Relaxed surfaces of ZrGe2Ga (Cmcm)

Miller indices refer to the conventional cell with roughly a = 3.9 Å, b = 20.2 Å, c = 3.8 Å. A slab's termination, or an adsorbate's site, needn't be the most stable one. Unless it was free, the lattice is the bulk crystal's, which may come from another functional.

A (010) slab (4 Ga, 8 Ge and 4 Zr atoms), relaxed in r2SCAN:
16
Lattice="3.821 0 0 0 3.8305 0 0 0 32.577" pbc="T T F"
Ge 2.866 1.915 7.468
Ga 0.955 0 7.628
Zr 2.866 0 9.786
Ge 0.955 1.915 10.361
Ge 2.866 1.915 12.206
Zr 0.955 0 12.91
Ge 0.955 1.915 14.981
Ga 2.866 0 15.08
Ga 0.955 1.915 17.497
Ge 2.866 0 17.596
Zr 2.866 1.915 19.667
Ge 0.955 0 20.371
Ge 2.866 0 22.216
Zr 0.955 1.915 22.791
Ga 2.866 1.915 24.949
Ge 0.955 0 25.109

A (021) slab (6 Ga, 12 Ge and 6 Zr atoms), relaxed in r2SCAN:
24
Lattice="3.8305 0 0 1.9152 10.6907 0 0 0 24.7765" pbc="T T F"
Ge 1.915 7.914 7.714
Ga 1.915 1.957 7.876
Ge 1.914 4.38 8.265
Zr 3.83 9.769 8.581
Zr 3.83 6.279 9.123
Ge 3.83 0.953 9.353
Ga 3.831 3.474 9.903
Ge 1.914 8.469 10.142
Ge 1.915 6.119 11.142
Ga 1.915 0.45 11.176
Ge 1.916 2.851 11.814
Zr 3.83 8.46 12.142
Zr 3.831 4.728 12.635
Ge 1.914 10.337 12.963
Ga 3.831 2.047 13.6
Ge 1.915 7.068 13.635
Ge 1.916 4.719 14.634
Ga 3.83 9.713 14.874
Ge 1.915 1.544 15.423
Zr 3.831 6.908 15.653
Zr 3.831 3.418 16.195
Ge 1.916 8.808 16.512
Ga 3.831 0.539 16.901
Ge 1.915 5.273 17.062

A (001) slab (6 Ga, 12 Ge and 6 Zr atoms), relaxed in r2SCAN:
24
Lattice="3.8305 0 0 1.9152 9.9845 0 0 0 24.5525" pbc="T T F"
Ge 1.914 6.589 7.259
Ge 3.83 0.689 7.452
Zr 3.829 8.627 7.579
Ga 1.914 4.196 7.848
Ga 3.83 6.269 9.177
Zr 1.915 1.643 9.369
Ge 1.914 9.176 9.462
Ge 3.83 3.708 9.557
Ge 1.915 6.301 11.233
Ge 3.832 0.926 11.337
Zr 3.83 8.358 11.292
Ga 1.916 3.818 11.408
Ga 3.83 6.166 13.145
Ge 1.914 9.058 13.215
Zr 1.916 1.627 13.26
Ge 3.831 3.683 13.32
Ge 1.916 6.277 14.995
Ge 3.832 0.808 15.091
Zr 3.83 8.342 15.184
Ga 1.916 3.715 15.376
Ga 3.831 5.789 16.705
Zr 1.916 1.358 16.974
Ge 1.915 9.296 17.1
Ge 3.831 3.396 17.294

A (131) slab (10 Ga, 20 Ge and 10 Zr atoms), relaxed in r2SCAN:
40
Lattice="5.4104 0 0 1.3426 10.7776 0 0 0 26.0165" pbc="T T F"
Ge 3.415 2.515 7.549
Ge 3.436 10.277 7.545
Ga 0.774 2.772 7.715
Zr 4.805 0.175 8.083
Ge 2.022 8.297 8.109
Ge 0.685 5.245 8.245
Zr 4.735 7.7 8.261
Ga 3.489 4.915 8.468
Ge 0.701 1.586 10.1
Ga 3.416 1.726 10.066
Ge 6.138 9.288 10.273
Zr 2.05 6.535 10.45
Zr 3.393 9.95 10.495
Ga 0.623 4.032 10.755
Ge 4.762 7.173 10.864
Ge 3.337 4.066 11.005
Ge 3.423 0.582 12.574
Ga 0.729 0.698 12.617
Ge 3.386 8.315 12.775
Zr 4.755 5.466 13.01
Zr 6.093 8.959 13.007
Ge 2.051 6.11 13.242
Ga 3.365 2.95 13.4
Ge 0.672 3.066 13.442
Ge 2.1 10.36 15.012
Ge 6.086 7.252 15.152
Ga 4.814 10.394 15.262
Zr 2.044 4.476 15.521
Zr 3.387 7.891 15.567
Ge 4.709 5.137 15.744
Ge 3.393 2.062 15.917
Ga 0.679 1.922 15.95
Ga 1.948 9.511 17.548
Zr 6.113 6.726 17.756
Ge 4.752 9.18 17.771
Zr 4.7 3.473 17.933
Ge 3.415 6.129 17.908
Ga 3.32 0.876 18.301
Ge 0.679 1.132 18.467
Ge 2.001 4.148 18.472
